Relaxed crystal structures

Nb3N2 (R-3c), relaxed in r2SCAN:
{"group": "R-3c", "cell": {"a": 5.259, "c": 15.57}, "sites": [["Nb", "18e", 0.3263, 0, 0.25], ["N", "12c", 0, 0, 0.1605]]}

Mg2NbN3 (C2/c), relaxed in r2SCAN:
{"group": "C2/c", "cell": {"a": 9.485, "b": 6.153, "c": 5.7, "beta": 117.83}, "sites": [["Mg", "8f", 0.1649, 0.0806, 0.0772], ["Nb", "4e", 0, 0.4106, 0.25], ["N", "4e", 0, 0.0995, 0.25], ["N", "8f", 0.1563, 0.4303, 0.0736]]}

Mg2NbN3 (C2/m), relaxed in r2SCAN:
{"group": "C2/m", "cell": {"a": 5.356, "b": 9.262, "c": 5.347, "beta": 109.67}, "sites": [["Nb", "4g", 0, 0.1682, 0], ["Mg", "2b", 0, 0.5, 0], ["Mg", "2c", 0, 0, 0.5], ["Mg", "4h", 0, 0.3369, 0.5], ["N", "4i", 0.2322, 0, 0.2388], ["N", "8j", 0.2516, 0.3261, 0.2334]]}

Mg2NbN3 (P21/c), relaxed in r2SCAN:
{"group": "P2_1/c", "cell": {"a": 5.367, "b": 9.284, "c": 5.382, "beta": 109.62}, "sites": [["Nb", "4e", 0.018, 0.169, 0.0413], ["Mg", "2c", 0, 0, 0.5], ["Mg", "2b", 0.5, 0, 0], ["Mg", "4e", 0.5124, 0.3369, 0.0094], ["N", "4e", 0.2401, 0.0036, 0.235], ["N", "4e", 0.2397, 0.3262, 0.2524], ["N", "4e", 0.2304, 0.6724, 0.2512]]}

Ba2NbN3 (C2/c), relaxed in r2SCAN:
{"group": "C2/c", "cell": {"a": 6.174, "b": 11.815, "c": 13.278, "beta": 91.49}, "sites": [["Ba", "8f", 0.2426, 0.1138, 0.4237], ["Ba", "8f", 0.2464, 0.1986, 0.8569], ["Nb", "8f", 0.2386, 0.498, 0.3338], ["N", "4e", 0, 0.0063, 0.25], ["N", "4e", 0, 0.567, 0.25], ["N", "8f", 0.1852, 0.3435, 0.3707], ["N", "8f", 0.223, 0.0895, 0.0495]]}

SmNb2N4 (Cmcm), relaxed in r2SCAN:
{"group": "Cmcm", "cell": {"a": 3.159, "b": 10.253, "c": 10.397}, "sites": [["Sm", "4c", 0, 0.1154, 0.25], ["Nb", "8f", 0, 0.3707, 0.0661], ["N", "4a", 0, 0, 0], ["N", "4c", 0, 0.4363, 0.25], ["N", "8f", 0, 0.2671, 0.61]]}

SmNb2N4 (Pnma), relaxed in r2SCAN:
{"group": "Pnma", "cell": {"a": 9.619, "b": 3.129, "c": 11.217}, "sites": [["Sm", "4c", 0.7542, 0.25, 0.6571], ["Nb", "4c", 0.423, 0.25, 0.1046], ["Nb", "4c", 0.4252, 0.25, 0.6052], ["N", "4c", 0.2099, 0.25, 0.1652], ["N", "4c", 0.1193, 0.25, 0.4746], ["N", "4c", 0.524, 0.25, 0.7807], ["N", "4c", 0.4208, 0.25, 0.4261]]}

CaNb2N4 (Pnma), relaxed in r2SCAN:
{"group": "Pnma", "cell": {"a": 9.624, "b": 3.132, "c": 11.137}, "sites": [["Ca", "4c", 0.7533, 0.25, 0.6542], ["Nb", "4c", 0.4336, 0.25, 0.108], ["Nb", "4c", 0.4221, 0.25, 0.6032], ["N", "4c", 0.2007, 0.25, 0.1572], ["N", "4c", 0.1154, 0.25, 0.4744], ["N", "4c", 0.5302, 0.25, 0.7834], ["N", "4c", 0.4214, 0.25, 0.4281]]}

Nb3N2 (Immm), relaxed in r2SCAN:
{"group": "Immm", "cell": {"a": 3.049, "b": 9.219, "c": 4.4}, "sites": [["Nb", "2c", 0.5, 0.5, 0], ["Nb", "4h", 0, 0.3387, 0.5], ["N", "4g", 0, 0.332, 0]]}
